Relaxed structures from a DFT study of randomly placed Cl atoms on C sites in TiC (Fm-3m); 2.9 per 100 lattice sites, or 6% of the C sites

They can include metastable forms, forms that only their symmetry keeps from distorting, and reference structures, such as a clean host or a free molecule. Many lattices were held, and may come from another functional. Learned potentials proposed many of the starting structures, and made any amorphous part.

A periodic cell (98 C, 6 Cl and 104 Ti atoms), relaxed in PBEsol with the lattice free:
208
Lattice="6.5 -8.6698 6.5029 -10.8535 -6.5142 0.0046 4.3426 -6.5087 -10.8557" pbc="T T T"
Ti -2.166 -10.846 -8.875
C -4.346 -15.194 -8.683
Ti -4.345 -13.047 -8.672
C -2.172 -13.022 -8.683
Ti -0.002 -12.998 -8.709
C -4.342 -10.86 -8.68
C 0.003 -10.849 -8.681
Ti 2.193 -10.844 -8.705
C -2.165 -8.684 -8.681
Ti 0.027 -8.675 -8.677
C 2.177 -8.68 -8.691
Ti 4.339 -8.681 -8.693
Ti 2.175 -6.538 -8.708
C 4.337 -6.524 -8.696
Ti 0.022 -15.215 -6.728
Ti 2.17 -4.349 -6.709
Ti 2.192 -13.007 -6.561
Ti -2.205 -17.365 -6.524
C -0.01 -17.361 -6.523
Ti -4.382 -15.214 -6.534
C -2.168 -15.226 -6.517
C 2.174 -15.176 -6.533
Ti -2.171 -13.221 -6.53
C -4.341 -13.028 -6.517
C -0.003 -13.012 -6.521
C 4.348 -13.004 -6.53
Ti 6.495 -13.012 -6.51
C -6.544 -10.863 -6.509
Ti -4.527 -10.901 -6.519
Cl -2.169 -10.855 -6.508
Ti 0.199 -10.822 -6.55
C 2.208 -10.839 -6.525
Ti 4.358 -10.846 -6.535
C 6.507 -10.846 -6.519
C -4.328 -8.715 -6.474
C 0.004 -8.68 -6.52
Ti 2.196 -8.681 -6.542
C 4.344 -8.683 -6.523
Ti -2.105 -8.5 -6.487
Ti 0.041 -6.5 -6.517
C 2.171 -6.515 -6.515
Ti 4.317 -6.53 -6.537
Ti 2.148 -19.717 -4.37
C -0.017 -19.577 -4.353
Ti -0.247 -17.59 -4.353
Ti 4.532 -17.341 -4.378
C 6.537 -17.348 -4.354
C 4.388 -15.176 -4.356
Ti 6.54 -15.176 -4.351
C 8.679 -15.193 -4.356
Ti 2.414 -14.969 -4.394
Ti 8.628 -13.07 -4.359
Ti -4.336 -13.026 -4.362
C 2.176 -12.978 -4.383
Ti 4.396 -12.965 -4.376
C 6.505 -13.017 -4.355
Ti -0.031 -12.82 -4.375
C -0.009 -10.815 -4.353
Ti 2.201 -10.812 -4.354
Ti 6.472 -10.849 -4.353
Ti 4.335 -8.704 -4.37
Ti 2.144 -6.701 -4.367
C 4.33 -6.505 -4.376
C -2.229 -17.37 -4.346
Cl 2.122 -17.313 -4.346
C -4.38 -15.194 -4.346
Ti -2.374 -15.204 -4.326
Cl 0.034 -15.229 -4.348
C -2.169 -13.028 -4.342
Ti -6.338 -10.824 -4.318
C -4.31 -10.847 -4.34
C 4.334 -10.839 -4.35
C -6.518 -8.686 -4.327
Ti -4.32 -8.682 -4.293
C -2.167 -8.678 -4.334
Ti -0.013 -8.678 -4.332
C 2.162 -8.706 -4.347
C -4.342 -6.508 -4.325
Ti -2.183 -6.501 -4.307
C 0.002 -6.501 -4.334
Ti -0.178 -4.336 -4.298
Cl 2.168 -4.339 -4.344
Ti -2.176 -10.818 -4.135
Ti 2.165 -12.981 -2.355
Ti 4.337 -6.51 -2.371
Ti -0.024 -19.558 -2.197
C -0.016 -17.363 -2.181
Ti -2.208 -17.342 -2.176
Ti -4.375 -15.19 -2.158
C -2.178 -15.192 -2.177
C 2.167 -15.178 -2.175
Ti 4.362 -15.164 -2.177
C 6.513 -15.184 -2.186
C -4.35 -13.02 -2.165
Ti -2.173 -13.04 -2.183
C 0.001 -13.016 -2.171
C 4.344 -13.003 -2.171
Ti 6.514 -13.011 -2.218
C 8.664 -13.025 -2.212
Ti 4.342 -10.853 -2.19
C -6.515 -10.846 -2.165
C 2.162 -10.836 -2.176
C 6.503 -10.843 -2.181
C -8.687 -8.678 -2.165
Ti -6.515 -8.657 -2.178
C -4.341 -8.666 -2.161
C -0.011 -8.674 -2.17
Ti 2.163 -8.671 -2.171
C 4.339 -8.671 -2.174
C -6.513 -6.509 -2.158
C -2.175 -6.508 -2.164
Ti -0.027 -6.507 -2.183
C 2.163 -6.506 -2.173
C -0.008 -4.337 -2.167
Ti -0.003 -2.171 -2.166
Ti -4.344 -10.848 -2.13
C -2.177 -10.838 -2.137
Ti 0.006 -10.824 -2.137
Ti -2.175 -8.655 -2.144
Ti -4.344 -6.523 -2.143
Ti -2.176 -4.339 -2.127
Ti 2.158 -17.378 -1.986
Ti 0.001 -15.192 -1.974
Ti 2.164 -4.334 -1.981
C -2.184 -17.358 0.003
Ti -0.063 -17.372 0.035
C -4.353 -15.184 -0.003
Ti -2.199 -15.196 0.007
C -0.004 -15.18 0.037
C 4.336 -15.153 -0.004
Ti -4.192 -13.022 -0.008
C -2.181 -13.013 -0.002
Ti -0.173 -12.994 0.024
Cl 2.18 -13.013 -0.002
Ti 4.523 -13.007 -0.039
C 6.535 -13.011 -0.006
C 4.331 -10.864 -0.006
C -4.354 -10.845 -0.002
Ti -2.182 -10.814 0.002
C -0.006 -10.84 -0.004
Ti 6.533 -10.847 -0.002
Ti -6.503 -10.652 0.015
Ti 2.14 -10.664 0.002
Ti 4.361 -8.849 0.001
Ti -8.708 -8.67 0.019
Ti -4.331 -8.653 -0.016
C -2.178 -8.67 -0.003
Ti -0.041 -8.662 -0.004
C -6.516 -8.642 0.007
C 2.16 -8.642 -0.003
C -8.689 -6.546 0
Ti -6.499 -6.523 -0.017
C -4.35 -6.503 0
Ti -2.19 -6.499 0.002
C -0.047 -6.507 -0.001
Ti 1.953 -6.503 0.023
Cl 4.311 -6.499 -0.008
Ti -4.307 -4.351 0.001
C -6.526 -4.323 -0.029
C -2.172 -4.338 0.001
Ti -0.034 -4.321 0.02
C 2.167 -4.34 0.029
Ti -2.155 -2.178 0.002
C 0.003 -2.178 0.002
Ti -0.015 -0.049 -0.002
Ti 2.158 -15.353 0.059
Ti -4.364 -10.864 2.131
C -2.177 -10.838 2.134
Ti -6.534 -8.675 2.147
C -4.343 -8.674 2.129
Ti -2.159 -8.657 2.126
Ti -2.192 -17.162 2.186
Ti -4.375 -15.173 2.176
C -2.185 -15.152 2.174
Ti 0 -15.16 2.197
C -4.359 -13.021 2.164
Ti -2.184 -13.012 2.178
C -0.014 -13.01 2.166
C 4.3 -13.007 2.169
C -6.521 -10.852 2.166
Ti 0.005 -10.835 2.154
C 2.16 -10.844 2.168
Ti 4.313 -10.843 2.186
C 6.506 -10.844 2.172
C -0.009 -8.67 2.164
Ti 2.162 -8.651 2.181
C 4.335 -8.672 2.163
C -2.169 -6.503 2.157
Ti -0.026 -6.502 2.182
C 2.161 -6.508 2.163
C -0.005 -4.336 2.167
Ti 2.161 -4.336 2.179
Ti 2.138 -13.007 2.363
Ti 4.325 -6.508 2.352
Ti -2.175 -10.844 4.139
C -4.356 -15.193 4.337
Ti -2.187 -15.189 4.339
Ti -4.345 -13.047 4.332
C -2.187 -13.015 4.333
Ti -0.028 -13.008 4.34
C -0.008 -10.836 4.335
Ti 2.186 -10.821 4.336
C 4.329 -10.838 4.337
Ti 0.031 -8.674 4.299
C 2.167 -8.675 4.331
C 2.159 -13.008 4.372
Ti 4.335 -8.695 4.35
C 4.322 -6.52 4.356

A periodic cell (98 C, 6 Cl and 104 Ti atoms), relaxed in PBEsol with the lattice free:
208
Lattice="-10.8488 0.0042 -6.5059 -4.3405 8.6739 8.6704 4.3381 8.6798 -8.6775" pbc="T T T"
C -6.549 8.684 -13.01
Ti -4.533 8.684 -12.98
Ti -6.542 8.686 -10.86
C -4.331 8.679 -10.85
C -6.513 10.853 -10.876
Ti -4.301 10.862 -10.851
C -6.523 6.51 -10.839
Ti -4.349 6.502 -10.819
C 0.002 8.682 -10.847
Ti -2.168 8.688 -10.651
Ti -8.721 10.813 -10.683
Ti -6.455 10.844 -8.86
Cl -6.515 4.346 -8.673
Ti -8.886 4.369 -8.677
C -8.688 6.512 -8.679
C -4.345 6.505 -8.666
Ti -6.515 6.687 -8.699
C -6.506 8.714 -8.673
Ti -4.333 8.692 -8.651
Ti 0.017 8.682 -8.657
C 2.161 8.686 -8.673
C -4.337 10.853 -8.679
Ti -2.152 10.872 -8.687
Ti -8.726 12.833 -8.674
C -6.508 13.04 -8.735
Ti -2.145 6.524 -8.632
Ti -8.714 8.662 -8.649
C -2.171 8.673 -8.646
C -8.688 10.816 -8.645
Ti -6.497 13.251 -6.753
Ti -8.656 2.204 -6.512
C -6.504 2.186 -6.508
C -4.336 4.35 -6.504
Ti -2.151 4.333 -6.478
C -8.672 4.355 -6.52
Ti -8.701 6.494 -6.513
C -6.51 6.492 -6.5
Ti -4.32 6.492 -6.502
C -2.167 6.51 -6.504
Ti -0.02 6.483 -6.5
C 2.153 6.476 -6.513
Ti -6.512 8.503 -6.485
Ti 2.13 8.486 -6.504
Ti -2.166 8.645 -6.483
C -8.686 8.681 -6.506
C -4.336 8.681 -6.502
C -0.008 8.677 -6.508
Ti -8.905 10.813 -6.47
Ti -4.168 10.846 -6.503
C -2.162 10.844 -6.508
Ti -0.158 10.847 -6.511
Cl 2.185 10.847 -6.512
Cl -6.531 10.889 -6.469
C -8.69 13.016 -6.514
C -4.328 13.019 -6.514
Ti -2.144 13.053 -6.528
C -6.508 15.232 -6.538
Ti -6.505 4.363 -6.329
Ti -8.72 15.218 -6.313
Ti -10.664 2.219 -4.363
C -10.847 4.347 -4.358
Ti -0.025 4.347 -4.354
Ti -10.826 6.529 -4.37
Cl -6.515 12.911 -4.386
C -10.903 13.016 -4.368
C -8.645 2.177 -4.338
C -4.33 2.176 -4.332
Ti -6.476 2.379 -4.31
C -2.171 4.342 -4.336
C 2.156 4.34 -4.337
Ti -8.688 4.388 -4.318
C -6.501 4.381 -4.301
Ti -4.301 4.367 -4.317
C -8.685 6.509 -4.337
Ti -6.49 6.505 -4.31
C -4.33 6.504 -4.329
Ti -2.166 6.509 -4.339
C -0.011 6.505 -4.34
Ti 2.145 6.492 -4.318
C -6.508 8.618 -4.321
Ti -4.308 8.645 -4.328
C -10.86 8.677 -4.348
Ti -8.706 8.65 -4.334
C -2.17 8.669 -4.331
Ti -0.013 8.662 -4.332
C 2.155 8.679 -4.343
Ti -10.91 10.806 -4.341
C -8.693 10.836 -4.335
C -4.333 10.834 -4.333
Ti -2.152 10.819 -4.31
C -0.006 10.84 -4.34
Ti -8.883 12.976 -4.348
Ti -4.138 12.999 -4.339
C -2.137 13.019 -4.34
Ti 0.014 13.019 -4.349
Ti -10.908 15.181 -4.344
C -8.682 15.189 -4.309
Ti -6.455 15.188 -4.277
C -4.341 15.188 -4.342
Ti -6.498 10.583 -4.104
Ti -10.898 13.011 -2.345
C -6.5 2.171 -2.161
Ti -4.347 2.178 -2.185
C -2.168 2.173 -2.202
Ti -0.032 2.189 -2.196
C -8.663 4.347 -2.179
C -4.336 4.346 -2.17
C -0.041 4.344 -2.179
Ti -10.859 4.359 -2.206
Ti -2.19 4.365 -2.191
C -10.849 6.518 -2.187
Ti -8.641 6.511 -2.198
C -6.498 6.504 -2.163
Ti -4.325 6.508 -2.166
C -2.169 6.506 -2.173
Ti -0.032 6.524 -2.174
Ti -10.849 8.667 -2.21
C -8.673 8.673 -2.171
C -4.328 8.664 -2.157
Ti -2.178 8.667 -2.171
C -0.013 8.669 -2.169
C -10.859 10.849 -2.177
Ti -8.697 10.841 -2.15
C -2.171 10.839 -2.167
Ti -0.064 10.815 -2.161
C -8.684 13.012 -2.172
C -4.332 13.008 -2.168
Ti -2.174 12.992 -2.161
C -0.006 13.02 -2.176
C -6.502 15.17 -2.179
Ti -4.339 15.184 -2.157
C -2.196 15.189 -2.174
Ti -0.188 15.188 -2.178
Ti -6.494 4.366 -2.143
Ti -6.491 8.62 -2.125
C -6.502 10.835 -2.127
Ti -4.32 10.828 -2.14
Ti -6.473 13.006 -1.992
Ti -2.177 2.177 -0.196
Ti -10.62 6.531 -0.088
Ti -0.027 0.015 -0.015
C -4.337 2.172 0.001
C -0.01 2.177 -0.006
Ti -8.623 4.335 -0.028
C -6.501 4.343 0
Ti -4.333 4.344 -0.009
C -2.171 4.341 -0.006
Ti -0.028 4.345 0.006
Cl -13.008 6.512 -0.012
C -8.622 6.52 -0.02
Ti -6.472 6.506 -0.006
C -4.331 6.513 -0.005
Ti -2.177 6.527 -0.041
C -0.007 6.514 -0.008
Ti -0.04 8.648 -0.004
C -10.847 8.659 -0.048
Ti -8.609 8.678 -0.025
C -6.502 8.679 0.004
Ti -4.329 8.672 -0.005
C -2.176 8.672 -0.002
Ti -13.08 8.869 -0.033
Ti -10.818 10.69 -0.037
C -8.682 10.85 -0.003
Ti -6.479 10.816 0.037
C -4.343 10.84 0.002
Ti -2.2 10.838 0
C -0.057 10.835 0
C -13.028 10.884 -0.013
Ti -8.499 13.018 0.027
C -6.476 13.012 0.027
Ti -4.313 13.008 0.013
C -2.18 13.012 -0.004
Ti -0.05 13.028 -0.035
C -4.343 15.179 -0.001
Ti -2.201 15.166 -0.01
C -0.013 15.183 -0.011
Ti -10.843 8.681 1.973
Ti -2.184 4.521 2.13
Ti -4.362 6.536 2.136
C -2.173 6.542 2.127
Ti -2.184 8.705 2.139
Ti -2.215 12.995 2.144
C -4.334 4.339 2.158
Ti -8.629 6.538 2.167
C -6.494 6.511 2.161
C -13.017 8.678 2.165
C -8.67 8.682 2.17
Ti -6.481 8.688 2.15
C -4.343 8.68 2.16
C -6.504 10.847 2.166
Ti -4.343 10.844 2.164
C -2.185 10.841 2.161
Ti -8.671 10.851 2.167
C -4.352 13.013 2.164
Ti -2.176 6.546 4.146
C -2.174 4.339 4.322
Ti -6.479 6.508 4.313
C -4.339 6.514 4.33
Cl -10.847 8.748 4.328
Ti -8.482 8.693 4.33
C -6.478 8.68 4.335
Ti -4.331 8.686 4.319
C -2.177 8.679 4.327
Ti -6.492 10.867 4.31
C -4.351 10.85 4.324
Ti -2.19 10.867 4.312
Ti -6.519 8.675 6.493
C -4.341 8.68 6.497

A periodic cell (98 C, 6 Cl and 104 Ti atoms), relaxed in PBEsol with the lattice free:
208
Lattice="-0.0036 -8.6866 8.687 -4.3455 8.6669 8.6692 -13.0228 -2.1663 -2.161" pbc="T T T"
Ti -12.989 -2.186 -2.13
C -13.007 -2.167 0.005
Ti -10.847 -2.175 0.002
C -8.687 -2.172 0.004
Ti -12.988 -0.025 0.009
C -10.848 -0.002 0.006
Ti -8.712 -0.028 0.004
C -6.524 -0.034 -0.008
Ti -4.353 -0.03 -0.012
C -2.169 -0.002 0.025
Ti -4.355 -2.184 1.98
Ti -8.713 -2.175 2.148
C -12.982 -4.335 2.181
Ti -10.827 -4.338 2.17
C -8.683 -4.343 2.17
C -10.85 -2.169 2.171
C -6.519 -2.185 2.164
C -2.172 -2.165 2.18
Ti -12.974 -2.15 2.162
C -12.987 -0.003 2.179
Ti -10.839 -0.006 2.171
C -8.695 -0.011 2.165
Ti -6.53 -0.043 2.18
C -4.336 -0.013 2.167
Ti -2.156 -0.01 2.181
Ti -8.738 2.139 2.16
C -6.513 2.117 2.192
C -15.178 2.173 2.185
Ti -12.998 2.179 2.202
C -10.86 2.163 2.177
C -2.161 2.164 2.178
C -8.661 -6.516 4.344
Ti -4.383 -4.575 4.291
C -6.523 -4.356 4.312
C -10.853 -4.339 4.347
Ti -8.712 -4.346 4.322
C -2.163 -4.327 4.346
Cl -4.343 -2.254 4.341
C -8.73 -2.173 4.334
Ti -6.722 -2.167 4.298
Ti -1.963 -2.161 4.334
C -13.018 -2.131 4.35
Ti -10.862 -2.148 4.342
C -15.193 0.005 4.344
C -10.867 -0.001 4.343
Ti -8.746 -0.009 4.34
C -6.522 -0.02 4.328
Ti -4.322 -0.008 4.337
C -2.172 0.005 4.341
Ti -10.892 2.163 4.35
Cl -4.355 2.232 4.338
Ti -1.971 2.172 4.345
C -10.873 4.329 4.346
Cl -13.021 -6.508 4.352
Ti -10.671 -6.52 4.351
Ti -12.991 -4.137 4.365
Ti -13.002 0.022 4.366
C -8.749 2.148 4.351
Ti -6.747 2.103 4.394
Ti -15.175 2.171 4.36
C -13.03 2.171 4.355
C -15.186 4.342 4.353
Ti -13.026 4.329 4.358
Ti -8.767 4.315 4.367
C -6.523 4.272 4.401
Ti -6.551 -4.357 6.325
C -13.017 -8.682 6.529
Ti -10.844 -8.687 6.524
C -8.69 -8.691 6.522
Ti -4.368 -6.558 6.512
C -10.851 -6.517 6.522
Ti -8.681 -6.517 6.538
C -6.527 -6.515 6.53
C -2.163 -6.532 6.508
C -13.015 -4.343 6.513
Ti -10.867 -4.344 6.506
C -8.697 -4.347 6.516
C -4.37 -4.347 6.514
Ti -2.356 -4.323 6.502
C -15.178 -2.162 6.522
C -10.865 -2.169 6.515
Ti -8.746 -2.173 6.501
C -6.524 -2.169 6.47
C -2.166 -2.173 6.508
Ti -13.013 -2.136 6.527
Ti -15.161 0.01 6.534
C -13.026 0.001 6.512
Ti -10.87 0.004 6.513
C -8.717 0.001 6.504
Ti -6.532 0.038 6.457
C -4.33 0.001 6.501
Ti -2.165 0.027 6.511
C -15.188 2.17 6.517
Ti -13.026 2.17 6.511
C -10.874 2.162 6.513
Ti -8.745 2.162 6.529
C -6.518 2.162 6.506
Ti -15.177 4.333 6.515
C -13.029 4.332 6.513
Ti -10.882 4.325 6.519
C -8.711 4.321 6.522
C -4.328 4.333 6.519
C -15.192 6.499 6.509
Ti -13.038 6.493 6.512
C -10.873 6.493 6.509
Ti -8.736 6.482 6.519
Ti -4.304 6.503 6.544
Ti -6.52 4.289 6.567
C -6.526 6.488 6.559
Ti -12.986 -6.519 6.716
Ti -4.331 -2.146 6.703
Ti -4.322 2.183 6.702
Ti -6.584 -1.934 8.462
Ti -8.755 0.023 8.649
C -6.528 0.062 8.62
Ti -17.332 4.344 8.645
C -8.698 6.493 8.647
Ti -6.546 -6.717 8.663
C -13.009 -6.517 8.73
Ti -10.862 -6.538 8.711
C -8.689 -6.519 8.692
C -4.352 -6.517 8.658
Ti -2.113 -6.522 8.683
C -2.125 -4.352 8.68
C -15.136 -4.335 8.692
Ti -13.011 -4.327 8.714
C -10.887 -4.345 8.691
Ti -8.886 -4.346 8.693
Cl -6.511 -4.302 8.727
Ti -4.135 -4.34 8.728
C -13.019 -2.171 8.683
Ti -10.904 -2.16 8.668
C -8.698 -2.17 8.673
C -4.342 -2.167 8.714
Ti -2.093 -2.151 8.686
Ti -15.134 -2.147 8.668
C -15.181 -0.001 8.676
Ti -13.027 0.01 8.681
C -10.874 -0.005 8.677
Ti -4.285 0.025 8.689
Ti -15.163 2.17 8.65
C -13.03 2.163 8.677
Ti -10.881 2.168 8.671
C -8.708 2.168 8.666
Ti -6.543 2.224 8.655
C -4.328 2.175 8.702
C -15.19 4.334 8.672
Ti -13.032 4.327 8.671
C -10.87 4.321 8.669
Ti -8.713 4.314 8.653
C -6.518 4.343 8.687
Ti -4.326 4.349 8.674
Ti -10.894 6.473 8.658
Ti -6.495 6.48 8.695
C -4.336 6.503 8.679
Ti -6.526 0.226 10.62
Ti -17.304 2.16 10.645
Ti -4.303 -6.547 10.656
C -13.028 -0.01 10.848
Ti -10.909 -0.003 10.824
C -8.696 -0.011 10.841
C -4.332 0.001 10.844
C -10.874 2.148 10.837
Ti -8.73 2.149 10.815
C -15.193 2.16 10.846
Ti -13.015 2.162 10.826
C -6.515 2.2 10.825
Ti -4.306 2.171 10.835
Ti -10.879 4.324 10.813
C -8.695 4.316 10.838
C -4.329 4.335 10.805
Ti -6.529 4.358 10.807
Ti -10.896 -4.365 10.875
C -8.696 -4.358 10.861
Ti -2.126 -4.367 10.898
Ti -15.123 -4.332 10.882
C -13.02 -4.349 10.865
C -4.326 -4.345 10.862
C -15.151 -2.175 10.858
Ti -13.022 -2.17 10.862
C -10.899 -2.181 10.855
Ti -8.894 -2.183 10.851
Cl -6.507 -2.183 10.853
Ti -4.114 -2.152 10.85
Ti -15.164 0.005 10.853
Ti -6.532 -4.599 11.083
Ti -15.155 -2.202 13.048
C -13.033 -2.186 13.03
Ti -10.912 -2.21 13.039
C -8.703 -2.207 13.027
C -4.335 -2.142 13.03
Ti -8.895 -0.051 13.016
Cl -6.514 -0.064 12.974
C -15.196 -0.014 13.027
Ti -13.038 -0.034 13.027
C -10.904 -0.023 13.022
Ti -4.129 -0.011 12.988
Ti -10.893 2.119 12.989
C -8.695 2.095 12.998
C -4.332 2.167 13.015
Ti -6.472 2.32 13.02
Ti -4.27 -4.14 13.059
Ti -6.575 -2.394 13.275
Ti -10.904 -0.053 15.192
C -8.694 -0.027 15.184
C -4.344 -0.05 15.185
Ti -4.323 1.952 15.181
Ti -6.536 -0.038 15.384
